Relaxed point defects in SrAlSiN3 (Cc)

Each is one defect in a periodic cell, named by the atoms that it adds and removes. Nearby atoms may have rearranged, and its site needn't be the most stable one. Unless it was free, the lattice is the bulk crystal's, which may come from another functional.

One interstitial Si atom (Al12N36Si13Sr12, charge +3, atomic moments summing to 0.5 μB), loosely relaxed in r2SCAN:
73
Lattice="9.8646 0 0.0343 4.9323 -8.6437 0.0172 0.0181 0 -10.3157" pbc="T T T"
N 5.048 -4.527 -10.286
Si 1.708 -2.041 -10.267
N 9.782 -1.861 -9.924
N 7.704 -3.526 -9.833
N 12.457 -6.484 -9.621
N 7.131 -0.62 -9.592
N 7.215 -6.3 -9.485
N 2.292 -3.485 -9.458
N 2.527 -0.711 -9.545
Si 8.851 -2.887 -8.761
N 9.898 -3.94 -7.938
Si 6.747 -0.873 -7.879
N 4.981 -6.829 -7.764
Si 6.68 -6.567 -7.81
Al 13.016 -6.608 -7.82
Si 11.66 -3.69 -7.75
Al 3.252 -0.874 -7.796
Sr 9.886 -6.78 -7.694
Sr 4.999 -3.972 -7.73
N 5.085 -1.267 -7.707
Sr 10.162 -0.661 -7.544
N 7.936 -2.17 -7.342
N 7.546 -7.888 -7.056
N 12.391 -5.027 -6.972
N 12.162 -8.072 -6.936
N 7.057 -5.168 -6.863
N 2.279 -2.251 -6.871
Al 8.424 -4.005 -6.662
Al 8.076 -7.756 -5.247
Si 11.595 -7.81 -5.25
N 9.913 -7.548 -5.175
Si 6.629 -4.947 -5.166
Al 3.177 -4.848 -5.227
Si 1.756 -2.004 -5.175
Al 8.205 -1.894 -5.237
Sr 4.905 -7.43 -5.107
N 4.982 -4.563 -5.072
Sr 4.856 -1.782 -5.119
N 9.966 -1.565 -5.112
Sr 10.175 -5.025 -4.756
N 7.709 -3.638 -4.7
N 12.453 -6.498 -4.464
N 2.613 -0.708 -4.429
N 7.13 -0.628 -4.415
N 7.175 -6.376 -4.288
N 2.279 -3.448 -4.264
Al 8.146 -3.756 -2.757
Si 6.638 -0.825 -2.716
N 4.946 -6.885 -2.564
Si 6.637 -6.594 -2.606
Al 12.986 -6.587 -2.643
N 4.958 -1.153 -2.553
Al 3.116 -0.867 -2.632
Sr 9.926 -0.942 -2.643
Sr 9.76 -7.017 -2.547
N 9.926 -4.032 -2.482
Sr 4.908 -3.945 -2.541
Si 11.597 -3.68 -2.536
N 7.617 -2.093 -2.118
N 12.072 -8.015 -1.772
N 7.46 -7.904 -1.821
N 7.167 -5.1 -1.799
N 12.491 -4.965 -1.817
N 2.114 -2.19 -1.661
Al 7.96 -1.87 -0.375
Si 11.557 -7.777 -0.07
Al 3.203 -4.861 -0.073
Si 6.712 -4.853 -0.085
Sr 9.987 -4.936 -0.136
Al 8.035 -7.759 -0.035
Sr 4.924 -7.473 -0.017
N 9.866 -7.523 0.021
Sr 4.829 -1.771 0.013

N in place of one Sr atom (Al12N37Si12Sr11, charge +1), loosely relaxed in r2SCAN:
72
Lattice="9.8646 0 0.0343 4.9323 -8.6437 0.0172 0.0181 0 -10.3157" pbc="T T T"
N 5.05 -4.539 -10.275
N 10.097 -7.407 -10.231
N 9.977 -1.904 -10.226
N 2.73 -0.807 -9.656
N 7.554 -3.629 -9.619
N 4.462 -6.981 -9.467
N 12.905 -6.658 -9.545
N 7.33 -6.364 -9.51
N 2.293 -3.592 -9.471
N 7.216 -0.672 -9.465
N 4.87 -6.817 -8.209
Si 6.774 -6.592 -7.92
Sr 9.866 -1.028 -7.865
Al 8.085 -3.754 -7.831
Si 11.567 -3.74 -7.757
Al 3.149 -0.898 -7.841
Si 6.675 -0.879 -7.783
Sr 9.793 -6.864 -7.708
N 9.896 -4.109 -7.695
Sr 4.909 -3.811 -7.725
N 4.981 -1.125 -7.699
Al 12.877 -6.587 -7.646
N 7.396 -7.919 -7.049
N 7.074 -5.164 -6.969
N 12.45 -5.002 -6.966
N 7.556 -2.147 -7.032
N 12.127 -8.04 -6.875
N 2.214 -2.271 -6.936
Al 8.091 -7.778 -5.228
Si 11.598 -7.796 -5.162
N 9.916 -7.471 -5.172
Al 3.166 -4.895 -5.204
Si 6.667 -4.928 -5.221
N 4.983 -4.618 -5.202
Si 1.728 -2.017 -5.209
Al 8.129 -2.007 -5.23
Sr 4.97 -7.637 -5.074
Sr 9.891 -4.703 -5.115
Sr 4.954 -1.814 -5.129
N 9.928 -1.665 -5.11
N 7.562 -3.641 -4.485
N 2.664 -0.757 -4.489
N 12.495 -6.524 -4.417
N 7.194 -6.382 -4.35
N 2.248 -3.502 -4.332
N 7.156 -0.632 -4.343
N 5.038 -6.915 -2.668
Al 8.145 -3.748 -2.68
Al 3.207 -0.893 -2.685
Sr 9.96 -6.837 -2.551
Al 13.102 -6.654 -2.61
Si 6.712 -6.623 -2.619
N 9.944 -4.131 -2.557
Sr 4.996 -3.993 -2.603
Si 11.608 -3.744 -2.601
N 5.025 -1.217 -2.559
Si 6.709 -0.889 -2.642
Sr 9.926 -0.833 -2.257
N 7.67 -7.889 -1.921
N 7.624 -2.137 -1.885
N 7.194 -5.139 -1.758
N 12.523 -5.04 -1.841
N 2.263 -2.281 -1.753
N 12.166 -8.064 -1.744
Si 11.718 -7.899 -0.069
Al 8.113 -7.803 -0.111
Al 3.263 -4.861 -0.137
Si 6.693 -4.928 -0.074
Si 1.779 -2.086 -0.051
Al 8.134 -2.051 -0.076
Sr 9.819 -4.664 0.004
Sr 4.991 -1.834 -0.026

N in place of one Sr atom (Al12N37Si12Sr11, charge -1, atomic moments summing to 1.4 μB), loosely relaxed in r2SCAN:
72
Lattice="9.8646 0 0.0343 4.9323 -8.6437 0.0172 0.0181 0 -10.3157" pbc="T T T"
Sr 9.899 -4.843 -10.272
N 5.016 -4.47 -10.28
N 9.962 -1.686 -10.215
N 12.369 -6.465 -9.563
N 7.612 -3.645 -9.623
N 2.696 -0.802 -9.623
N 7.232 -6.361 -9.456
N 2.234 -3.545 -9.512
N 7.136 -0.646 -9.487
Si 6.669 -6.596 -7.804
Al 13.069 -6.615 -7.845
Al 8.139 -3.738 -7.814
Si 11.604 -3.736 -7.757
Al 3.188 -0.879 -7.81
Si 6.691 -0.854 -7.772
Sr 9.895 -6.855 -7.741
N 9.937 -4.09 -7.711
Sr 4.974 -3.983 -7.722
N 5.005 -1.179 -7.685
Sr 9.913 -0.822 -7.721
N 4.998 -6.823 -7.623
N 7.546 -7.901 -7.047
N 12.521 -4.992 -7.014
N 7.621 -2.109 -7.041
N 12.137 -8.013 -6.894
N 7.212 -5.123 -6.893
N 2.213 -2.247 -6.927
Al 8.112 -7.758 -5.252
Si 11.62 -7.763 -5.197
N 9.934 -7.45 -5.155
Al 3.184 -4.867 -5.249
Si 6.704 -4.88 -5.201
Si 1.738 -2.001 -5.215
Al 8.141 -1.978 -5.23
Sr 4.943 -7.484 -5.15
Sr 9.882 -4.716 -5.136
N 5.015 -4.538 -5.131
Sr 4.972 -1.824 -5.141
N 9.941 -1.618 -5.09
N 2.682 -0.747 -4.491
N 12.488 -6.481 -4.431
N 7.602 -3.601 -4.448
N 7.21 -6.362 -4.325
N 2.216 -3.492 -4.335
N 7.168 -0.604 -4.333
N 4.989 -6.865 -2.671
Al 3.187 -0.874 -2.691
Sr 9.857 -6.849 -2.563
Si 6.66 -6.61 -2.616
Al 13.048 -6.625 -2.611
Sr 4.962 -3.986 -2.551
Al 8.126 -3.739 -2.641
Si 11.593 -3.745 -2.597
N 4.999 -1.219 -2.57
Si 6.677 -0.844 -2.635
N 9.924 -4.101 -2.497
Sr 9.9 -0.804 -2.49
N 7.567 -7.907 -1.92
N 12.524 -4.997 -1.853
N 7.618 -2.096 -1.88
N 12.059 -8.007 -1.755
N 2.205 -2.245 -1.761
N 7.171 -5.139 -1.736
Al 8.002 -7.783 -0.089
Al 3.223 -4.968 -0.089
Si 1.888 -2.092 -0.053
Al 7.997 -2.032 -0.07
Si 11.603 -7.787 -0.039
N 9.881 -7.532 0.001
Si 6.647 -4.942 -0.032
Sr 4.949 -1.776 0.014
N 9.843 -0.354 0.029

N in place of one Sr atom (Al12N37Si12Sr11, charge -3), loosely relaxed in r2SCAN:
72
Lattice="9.8646 0 0.0343 4.9323 -8.6437 0.0172 0.0181 0 -10.3157" pbc="T T T"
N 9.49 -0.652 -10.251
N 10.08 -2.127 -10.166
N 12.372 -6.491 -9.555
N 7.561 -3.569 -9.619
N 2.701 -0.795 -9.621
N 7.223 -6.331 -9.452
N 2.401 -3.568 -9.455
N 6.903 -0.628 -9.483
Sr 9.973 -0.806 -7.936
Sr 9.892 -6.814 -7.791
Si 6.673 -6.571 -7.795
Al 13.065 -6.629 -7.832
Sr 4.948 -3.99 -7.754
Al 8.155 -3.706 -7.838
Si 11.628 -3.748 -7.756
Al 3.188 -0.885 -7.804
Si 6.647 -0.851 -7.774
N 9.956 -4.144 -7.696
N 5.002 -6.787 -7.589
N 4.976 -1.226 -7.598
N 7.56 -7.882 -7.058
N 7.643 -2.078 -7.061
N 12.521 -5.011 -6.989
N 12.096 -8 -6.902
N 7.22 -5.096 -6.9
N 2.204 -2.251 -6.926
Al 8.123 -7.749 -5.264
Si 11.606 -7.755 -5.206
Al 3.204 -4.884 -5.246
Si 6.702 -4.873 -5.214
Si 1.733 -1.995 -5.219
Al 8.159 -1.956 -5.244
Sr 4.956 -7.603 -5.138
N 9.929 -7.406 -5.149
Sr 9.9 -4.689 -5.145
N 5.021 -4.518 -5.13
Sr 4.976 -1.844 -5.122
N 9.946 -1.635 -5.067
N 7.602 -3.591 -4.468
N 2.701 -0.742 -4.513
N 12.507 -6.496 -4.436
N 7.15 -0.597 -4.354
N 7.207 -6.354 -4.337
N 2.258 -3.485 -4.344
N 4.997 -6.819 -2.679
Al 8.155 -3.693 -2.656
Al 3.201 -0.869 -2.702
Si 6.67 -6.588 -2.625
Al 13.046 -6.629 -2.616
N 9.956 -4.107 -2.563
Si 11.625 -3.728 -2.607
N 5.008 -1.197 -2.576
Si 6.688 -0.834 -2.637
Sr 9.842 -6.81 -2.536
Sr 4.96 -3.986 -2.542
Sr 9.944 -0.754 -2.22
N 7.546 -7.905 -1.928
N 12.52 -5.008 -1.854
N 7.591 -2.098 -1.884
N 12.031 -7.984 -1.759
N 2.314 -2.266 -1.759
N 7.214 -5.121 -1.747
Al 7.985 -7.772 -0.087
Al 3.238 -5 -0.085
Si 11.538 -7.781 -0.036
N 9.834 -7.438 -0.032
Si 6.671 -4.899 -0.035
Sr 9.874 -4.656 0.026
N 5.01 -4.51 -0.005
Si 1.892 -2.135 -0.026
Al 8.082 -1.863 -0.046
Sr 4.932 -1.843 0

N in place of one Sr atom (Al12N37Si12Sr11, charge -5), loosely relaxed in r2SCAN:
72
Lattice="9.8646 0 0.0343 4.9323 -8.6437 0.0172 0.0181 0 -10.3157" pbc="T T T"
N 5.062 -4.467 -10.254
Si 1.82 -2.144 -10.305
Sr 10.112 -4.759 -10.193
N 7.67 -3.737 -9.595
N 2.626 -0.751 -9.633
N 7.132 -6.446 -9.44
N 2.372 -3.499 -9.361
N 7.278 -0.674 -9.448
Sr 5.03 -8.433 -9.236
N 12.01 -6.328 -9.216
Sr 9.938 -6.913 -7.793
Al 8.197 -3.71 -7.793
Al 3.113 -0.861 -7.809
Si 6.746 -0.853 -7.758
Si 6.674 -6.51 -7.721
Sr 4.907 -3.925 -7.748
Si 11.619 -3.694 -7.686
N 5.002 -1.095 -7.721
N 4.962 -6.609 -7.552
Al 12.967 -6.502 -7.648
N 9.964 -4.141 -7.614
N 7.517 -7.861 -7.02
N 7.524 -2.171 -6.99
N 7.233 -5.082 -6.877
N 12.162 -8.028 -6.826
N 12.494 -4.923 -6.823
N 2.262 -2.23 -6.835
Sr 4.968 -7.754 -5.269
Al 8.142 -7.772 -5.241
Si 6.731 -4.884 -5.179
Si 1.737 -2.025 -5.162
Al 8.171 -2.035 -5.236
Sr 4.943 -1.852 -5.186
Si 11.646 -7.811 -5.134
N 9.954 -7.506 -5.123
Al 3.245 -4.926 -5.118
Sr 9.964 -4.758 -5.117
N 5.061 -4.503 -5.085
N 9.946 -1.741 -4.92
N 2.662 -0.736 -4.473
N 12.531 -6.557 -4.365
N 7.664 -3.647 -4.431
N 7.133 -0.713 -4.365
N 7.309 -6.356 -4.349
N 2.289 -3.506 -4.258
N 5.079 -6.935 -2.937
Si 6.704 -6.657 -2.685
Si 6.623 -0.961 -2.677
Al 3.18 -0.945 -2.683
Al 8.163 -3.787 -2.624
N 4.96 -1.413 -2.64
Sr 9.902 -6.825 -2.515
N 9.961 -4.169 -2.501
Sr 4.928 -4.033 -2.487
Si 11.634 -3.786 -2.538
Al 13.171 -6.805 -2.364
Sr 9.891 -0.834 -2.305
N 11.85 -8.13 -1.893
N 7.585 -7.946 -1.917
N 7.584 -2.172 -1.854
N 12.52 -5.071 -1.796
N 7.179 -5.197 -1.74
N 2.255 -2.297 -1.717
N 13.643 -7.247 -0.514
Al 8.095 -7.772 -0.101
Si 11.927 -7.735 -0.057
Al 3.408 -5.412 -0.072
N 9.935 -7.566 -0.028
Si 6.674 -4.969 -0.019
Al 8.149 -2.126 -0.041
N 9.969 -1.993 0.014
Sr 4.994 -1.655 0.009

N in place of one Sr atom (Al12N37Si12Sr11, charge -2, atomic moments summing to 0.7 μB), loosely relaxed in r2SCAN:
72
Lattice="9.8646 0 0.0343 4.9323 -8.6437 0.0172 0.0181 0 -10.3157" pbc="T T T"
N 10.08 -2.091 -10.23
N 12.372 -6.477 -9.556
N 7.57 -3.58 -9.623
N 2.686 -0.788 -9.611
N 7.232 -6.334 -9.453
N 2.388 -3.561 -9.455
N 6.982 -0.627 -9.471
Sr 9.969 -0.79 -7.856
Sr 9.89 -6.818 -7.764
Si 6.67 -6.574 -7.802
Al 13.059 -6.617 -7.832
Al 8.145 -3.704 -7.835
Si 11.625 -3.739 -7.752
Al 3.188 -0.877 -7.797
Si 6.662 -0.845 -7.765
N 9.951 -4.097 -7.723
Sr 4.949 -3.982 -7.747
N 4.997 -6.805 -7.614
N 4.983 -1.203 -7.622
N 7.647 -2.075 -7.055
N 7.546 -7.885 -7.05
N 12.509 -5.003 -6.985
N 12.111 -7.997 -6.894
N 7.217 -5.101 -6.901
N 2.204 -2.244 -6.92
Al 8.119 -7.745 -5.255
Si 11.611 -7.751 -5.199
Al 3.195 -4.871 -5.241
Si 6.706 -4.87 -5.21
Si 1.74 -1.986 -5.211
Al 8.156 -1.955 -5.24
Sr 4.949 -7.537 -5.145
N 9.931 -7.413 -5.149
Sr 9.898 -4.692 -5.147
N 5.02 -4.529 -5.132
Sr 4.971 -1.838 -5.128
N 9.949 -1.608 -5.067
N 7.609 -3.589 -4.467
N 2.695 -0.734 -4.496
N 12.499 -6.483 -4.426
N 7.203 -6.353 -4.332
N 2.246 -3.479 -4.336
N 7.154 -0.595 -4.346
N 4.991 -6.846 -2.666
Al 8.142 -3.714 -2.658
Al 3.194 -0.868 -2.69
Si 6.664 -6.596 -2.619
Al 13.043 -6.627 -2.606
N 9.944 -4.1 -2.551
Si 11.613 -3.735 -2.603
N 4.999 -1.198 -2.571
Si 6.676 -0.836 -2.64
Sr 9.848 -6.822 -2.546
Sr 4.966 -3.975 -2.541
Sr 9.926 -0.769 -2.357
N 7.549 -7.906 -1.921
N 7.591 -2.102 -1.9
N 12.045 -8 -1.75
N 12.518 -5.003 -1.848
N 2.279 -2.263 -1.752
N 7.203 -5.13 -1.745
Al 7.989 -7.77 -0.086
Al 3.244 -4.991 -0.085
Al 8.033 -1.918 -0.083
Si 11.561 -7.78 -0.03
N 9.851 -7.472 -0.013
Si 6.666 -4.908 -0.037
Sr 9.875 -4.716 0.026
N 5.012 -4.496 0.003
Si 1.934 -2.134 -0.024
Sr 4.939 -1.811 0.015
N 9.524 -0.776 0.019

N in place of one Sr atom (Al12N37Si12Sr11, charge -4, atomic moments summing to 0.7 μB), loosely relaxed in r2SCAN:
72
Lattice="9.8646 0 0.0343 4.9323 -8.6437 0.0172 0.0181 0 -10.3157" pbc="T T T"
Sr 10.065 -4.747 -10.215
N 5.065 -4.427 -10.249
N 7.673 -3.735 -9.593
N 2.641 -0.769 -9.635
N 7.28 -0.664 -9.456
N 7.126 -6.449 -9.442
N 2.379 -3.537 -9.409
Sr 5.069 -8.45 -9.217
N 12.086 -6.358 -9.247
Sr 9.95 -6.914 -7.772
Al 8.208 -3.72 -7.794
Al 3.137 -0.862 -7.811
Si 6.757 -0.857 -7.758
Si 6.699 -6.522 -7.71
Sr 4.947 -3.933 -7.717
Si 11.633 -3.708 -7.704
N 5.018 -1.097 -7.728
Al 13.009 -6.524 -7.64
N 9.981 -4.158 -7.646
N 4.99 -6.638 -7.535
N 7.555 -7.863 -7.022
N 7.527 -2.182 -6.995
N 7.248 -5.09 -6.861
N 2.273 -2.24 -6.864
N 12.169 -8.027 -6.824
N 12.507 -4.942 -6.847
Sr 4.968 -7.752 -5.234
Al 8.136 -7.772 -5.232
Si 6.717 -4.898 -5.169
Si 1.739 -2.031 -5.19
Al 8.164 -2.042 -5.242
Sr 4.949 -1.845 -5.187
Si 11.645 -7.81 -5.133
N 9.954 -7.489 -5.11
Al 3.237 -4.922 -5.132
Sr 9.951 -4.73 -5.13
N 5.049 -4.518 -5.069
N 9.946 -1.755 -4.95
N 2.658 -0.744 -4.481
N 12.536 -6.554 -4.355
N 7.649 -3.657 -4.427
N 7.148 -0.704 -4.358
N 7.239 -6.386 -4.329
N 2.281 -3.507 -4.282
N 5.045 -7.004 -2.781
Si 6.631 -0.962 -2.675
Al 3.185 -0.937 -2.689
Si 6.689 -6.672 -2.641
Al 8.149 -3.795 -2.625
Si 11.621 -3.768 -2.566
N 4.967 -1.386 -2.637
Sr 9.896 -6.832 -2.527
N 9.95 -4.156 -2.514
Sr 4.936 -4.005 -2.493
Al 13.11 -6.748 -2.406
Sr 9.88 -0.944 -2.379
N 11.9 -8.129 -1.878
N 7.609 -7.945 -1.909
N 7.574 -2.181 -1.85
N 12.501 -5.041 -1.811
N 7.168 -5.199 -1.735
N 2.255 -2.29 -1.739
N 13.581 -7.121 -0.405
Al 8.102 -7.78 -0.093
Si 11.844 -7.761 -0.072
Al 3.341 -5.208 -0.06
N 9.952 -7.563 -0.025
Si 6.67 -4.96 -0.016
Si 1.806 -2.144 -0.016
Al 8.147 -2.123 -0.04
N 9.972 -1.988 0.002
Sr 4.996 -1.69 0.009

N in place of one Al atom (Al11N37Si12Sr12, charge +2), loosely relaxed in r2SCAN:
72
Lattice="9.8646 0 0.0343 4.9323 -8.6437 0.0172 0.0181 0 -10.3157" pbc="T T T"
Sr 9.902 -4.697 -10.259
N 5.008 -4.599 -10.275
N 9.959 -1.731 -10.245
N 12.492 -6.493 -9.56
N 7.606 -3.635 -9.608
N 2.657 -0.761 -9.592
N 7.183 -6.397 -9.468
N 7.188 -0.618 -9.51
N 2.294 -3.541 -9.4
Al 13.063 -6.764 -7.822
Si 6.7 -6.63 -7.779
Al 8.133 -3.762 -7.808
Al 3.203 -0.9 -7.812
Si 6.683 -0.909 -7.824
N 4.997 -6.901 -7.689
Sr 9.844 -6.85 -7.745
Si 11.598 -3.698 -7.698
N 5.009 -1.222 -7.715
Sr 9.917 -1.038 -7.729
N 9.967 -4.102 -7.643
Sr 4.931 -3.988 -7.627
N 7.616 -2.137 -7.051
N 7.552 -7.933 -7.011
N 12.097 -8.072 -6.936
N 7.247 -5.176 -6.902
N 2.294 -2.306 -6.859
N 12.407 -5.214 -6.755
N 12.781 -5.264 -5.449
Si 11.572 -7.836 -5.305
Al 8.136 -1.951 -5.257
Al 8.131 -7.774 -5.226
Sr 5.023 -7.554 -5.158
Si 6.809 -4.921 -5.209
Si 1.743 -1.997 -5.191
N 9.957 -7.412 -5.137
Sr 9.924 -4.698 -5.086
N 5.18 -4.377 -5.07
Sr 4.931 -1.823 -5.135
N 9.938 -1.61 -5.146
N 12.547 -6.356 -4.72
N 2.658 -0.734 -4.452
N 7.619 -3.581 -4.449
N 7.247 -6.377 -4.305
N 2.055 -3.452 -4.284
N 7.225 -0.513 -4.333
N 4.974 -6.906 -2.632
Si 6.669 -6.601 -2.626
Al 13.054 -6.582 -2.638
Sr 4.895 -3.943 -2.59
Al 8.083 -3.725 -2.608
Si 11.575 -3.731 -2.557
N 5.001 -1.133 -2.572
Al 3.173 -0.872 -2.645
Si 6.679 -0.808 -2.622
Sr 9.798 -6.846 -2.51
N 9.892 -4.057 -2.476
Sr 9.919 -1.072 -2.538
N 12.465 -5.022 -1.855
N 7.582 -2.082 -1.883
N 12.098 -7.958 -1.759
N 7.504 -7.905 -1.848
N 7.15 -5.133 -1.739
N 2.276 -2.284 -1.702
Al 8.088 -7.789 -0.059
Al 3.182 -4.893 -0.071
Al 8.117 -2.011 -0.076
Si 11.589 -7.774 -0.035
Sr 4.958 -7.556 -0.028
N 9.91 -7.465 0.028
Si 6.672 -4.905 -0.028
Si 1.758 -2.036 -0.013
Sr 4.95 -1.841 0.002

N in place of one Al atom (Al11N37Si12Sr12, charge -2), loosely relaxed in r2SCAN:
72
Lattice="9.8646 0 0.0343 4.9323 -8.6437 0.0172 0.0181 0 -10.3157" pbc="T T T"
Sr 9.929 -4.78 -10.272
N 5.015 -4.56 -10.25
N 9.919 -1.617 -10.204
N 12.525 -6.563 -9.632
N 7.642 -3.653 -9.623
N 2.652 -0.728 -9.59
N 7.199 -6.381 -9.512
N 2.24 -3.465 -9.478
N 7.131 -0.665 -9.478
N 5.023 -6.919 -7.799
Al 13.073 -6.711 -7.841
Si 6.707 -6.626 -7.817
Al 8.176 -3.764 -7.81
Si 11.573 -3.613 -7.785
Al 3.18 -0.891 -7.808
Si 6.675 -0.9 -7.773
Sr 9.824 -6.873 -7.679
N 9.971 -4.117 -7.659
N 4.991 -1.234 -7.702
Sr 5.04 -3.969 -7.578
Sr 9.892 -0.901 -7.595
N 12.52 -5.026 -7.271
N 7.538 -7.927 -7.061
N 7.615 -2.154 -7.056
N 12.1 -8.043 -6.877
N 7.286 -5.198 -6.948
N 2.22 -2.243 -6.858
N 3.132 -5.267 -6.069
Al 8.019 -7.765 -5.246
N 9.836 -7.582 -5.222
Sr 4.689 -6.986 -5.163
Si 6.921 -4.87 -5.21
Al 8.161 -2.042 -5.247
Si 11.508 -7.917 -5.147
Sr 10.417 -4.808 -5.072
N 5.321 -4.338 -5.125
Si 1.686 -1.93 -5.116
Sr 4.771 -1.849 -5.114
N 9.902 -1.462 -5.142
N 7.995 -3.736 -4.521
N 2.612 -0.668 -4.416
N 7.181 -6.387 -4.308
N 7.045 -0.79 -4.348
N 12.158 -6.681 -4.208
N 2.147 -3.25 -4.132
Sr 4.82 -4.021 -2.688
Al 8.178 -3.79 -2.664
N 4.934 -6.865 -2.565
Sr 9.862 -6.89 -2.623
Si 6.643 -6.6 -2.638
Al 12.941 -6.626 -2.569
Sr 9.879 -0.982 -2.629
Al 3.134 -0.879 -2.638
Si 6.647 -0.927 -2.619
Si 11.585 -3.671 -2.508
N 4.953 -1.197 -2.496
N 9.944 -4.129 -2.371
N 7.595 -2.169 -1.893
N 7.485 -7.897 -1.848
N 7.13 -5.125 -1.77
N 12.486 -4.983 -1.782
N 12.099 -8.096 -1.699
N 2.215 -2.205 -1.652
Al 8.095 -7.777 -0.08
Si 6.675 -4.887 -0.06
Al 8.114 -2.019 -0.076
Si 11.584 -7.838 -0.031
Sr 4.967 -7.563 -0.035
N 9.908 -7.472 0.028
Al 3.184 -4.887 -0.046
Si 1.701 -1.973 -0.014
Sr 4.893 -1.878 0.017

N in place of one Al atom (Al11N37Si12Sr12, charge -4), loosely relaxed in r2SCAN:
72
Lattice="9.8646 0 0.0343 4.9323 -8.6437 0.0172 0.0181 0 -10.3157" pbc="T T T"
Sr 9.943 -4.852 -10.273
N 9.834 -1.411 -10.277
N 5.033 -4.533 -10.199
Sr 4.801 -1.9 -10.249
Al 3.16 -4.87 -10.084
N 2.032 -3.318 -9.668
N 12.518 -6.691 -9.615
N 7.723 -3.667 -9.625
N 2.602 -0.683 -9.591
N 7.218 -6.357 -9.488
N 7.026 -0.765 -9.473
N 2.928 -4.735 -7.973
Si 11.595 -3.576 -7.924
N 5.053 -6.967 -7.77
Al 13.057 -6.717 -7.799
Si 6.73 -6.637 -7.789
Al 8.217 -3.816 -7.795
Si 6.652 -0.987 -7.751
Al 3.16 -0.895 -7.804
N 10.012 -4.146 -7.665
N 4.96 -1.295 -7.677
Sr 9.939 -6.873 -7.639
Sr 9.859 -0.883 -7.556
Sr 5.048 -3.993 -7.399
N 7.609 -7.915 -7.063
N 7.606 -2.234 -7.038
N 12.125 -8.181 -6.86
N 7.299 -5.217 -6.903
N 2.17 -2.23 -6.878
N 12.63 -5.447 -6.572
Al 8.038 -7.772 -5.25
N 9.866 -7.638 -5.194
Sr 4.561 -6.633 -5.18
Al 8.189 -2.096 -5.235
Si 11.547 -7.969 -5.124
Si 7.001 -4.858 -5.141
Sr 10.598 -4.874 -5.135
Si 1.691 -1.954 -5.119
Sr 4.756 -1.86 -5.08
N 9.911 -1.484 -5.116
N 5.441 -4.28 -4.946
N 8.155 -3.788 -4.516
N 2.618 -0.678 -4.436
N 7.212 -6.407 -4.288
N 7.046 -0.861 -4.324
N 12.173 -6.743 -4.139
N 2.215 -3.281 -4.124
Al 8.221 -3.807 -2.659
Sr 9.799 -0.871 -2.676
Al 3.109 -0.849 -2.656
Sr 9.874 -6.887 -2.644
N 4.935 -6.827 -2.553
Si 6.645 -6.583 -2.633
Sr 4.83 -4.01 -2.557
Si 6.625 -0.961 -2.607
Al 12.933 -6.613 -2.498
Si 11.599 -3.663 -2.475
N 4.927 -1.199 -2.477
N 9.97 -4.14 -2.321
N 7.561 -2.214 -1.897
N 7.491 -7.873 -1.844
N 12.099 -8.144 -1.681
N 7.144 -5.121 -1.75
N 12.498 -4.965 -1.671
N 2.121 -2.109 -1.727
Al 8.087 -7.756 -0.068
Al 8.089 -2.013 -0.089
Si 1.592 -1.848 -0.098
Si 11.563 -7.921 -0.018
Sr 4.978 -7.479 -0.004
N 9.897 -7.509 0.03
Si 6.691 -4.862 -0.025

N in place of one Al atom (Al11N37Si12Sr12, charge +1, atomic moments summing to 0.7 μB), loosely relaxed in r2SCAN:
72
Lattice="9.8646 0 0.0343 4.9323 -8.6437 0.0172 0.0181 0 -10.3157" pbc="T T T"
Sr 9.919 -4.699 -10.269
N 5.004 -4.59 -10.261
Si 1.763 -2.026 -10.304
N 9.944 -1.72 -10.235
N 12.496 -6.517 -9.588
N 7.617 -3.648 -9.618
N 2.638 -0.747 -9.568
N 7.171 -6.396 -9.472
N 7.156 -0.637 -9.532
N 2.297 -3.54 -9.392
Al 13.039 -6.786 -7.839
Si 6.695 -6.636 -7.784
Al 8.139 -3.775 -7.811
Al 3.196 -0.905 -7.797
Si 6.672 -0.937 -7.835
N 4.988 -6.906 -7.696
Sr 9.848 -6.826 -7.726
Si 11.61 -3.713 -7.688
N 4.999 -1.254 -7.719
Sr 9.921 -1.055 -7.708
N 9.967 -4.094 -7.642
Sr 4.914 -4.011 -7.591
N 7.616 -2.156 -7.069
N 12.084 -8.111 -6.957
N 7.551 -7.93 -7.01
N 7.254 -5.192 -6.909
N 12.352 -5.28 -6.809
N 2.293 -2.311 -6.839
N 12.787 -5.315 -5.497
Si 11.566 -7.864 -5.319
Al 8.143 -1.96 -5.271
Al 8.135 -7.745 -5.228
Sr 5.047 -7.565 -5.161
Si 6.878 -4.903 -5.205
N 9.931 -1.561 -5.163
N 9.957 -7.402 -5.145
Sr 10.052 -4.641 -5.057
N 5.287 -4.303 -5.054
Si 1.739 -1.967 -5.144
Sr 4.86 -1.825 -5.127
N 12.532 -6.412 -4.763
N 7.732 -3.605 -4.472
N 2.633 -0.664 -4.437
N 7.253 -6.366 -4.297
N 7.187 -0.554 -4.35
N 2.141 -3.316 -4.181
Al 13.04 -6.579 -2.659
N 4.968 -6.907 -2.65
Si 6.663 -6.59 -2.624
Sr 4.856 -3.942 -2.61
Al 8.106 -3.734 -2.621
N 4.987 -1.135 -2.564
Al 3.157 -0.866 -2.636
Si 6.668 -0.821 -2.635
Sr 9.779 -6.835 -2.515
Si 11.587 -3.689 -2.539
Sr 9.916 -1.094 -2.547
N 9.905 -4.058 -2.441
N 12.471 -5.018 -1.85
N 7.58 -2.089 -1.896
N 12.081 -7.961 -1.781
N 7.488 -7.897 -1.833
N 7.137 -5.125 -1.746
N 2.284 -2.261 -1.645
Si 11.575 -7.786 -0.052
Al 3.18 -4.9 -0.074
Al 8.108 -2.02 -0.084
Al 8.08 -7.787 -0.049
Sr 4.957 -7.559 -0.039
N 9.899 -7.459 0.028
Si 6.665 -4.903 -0.036
Sr 4.916 -1.856 0.005
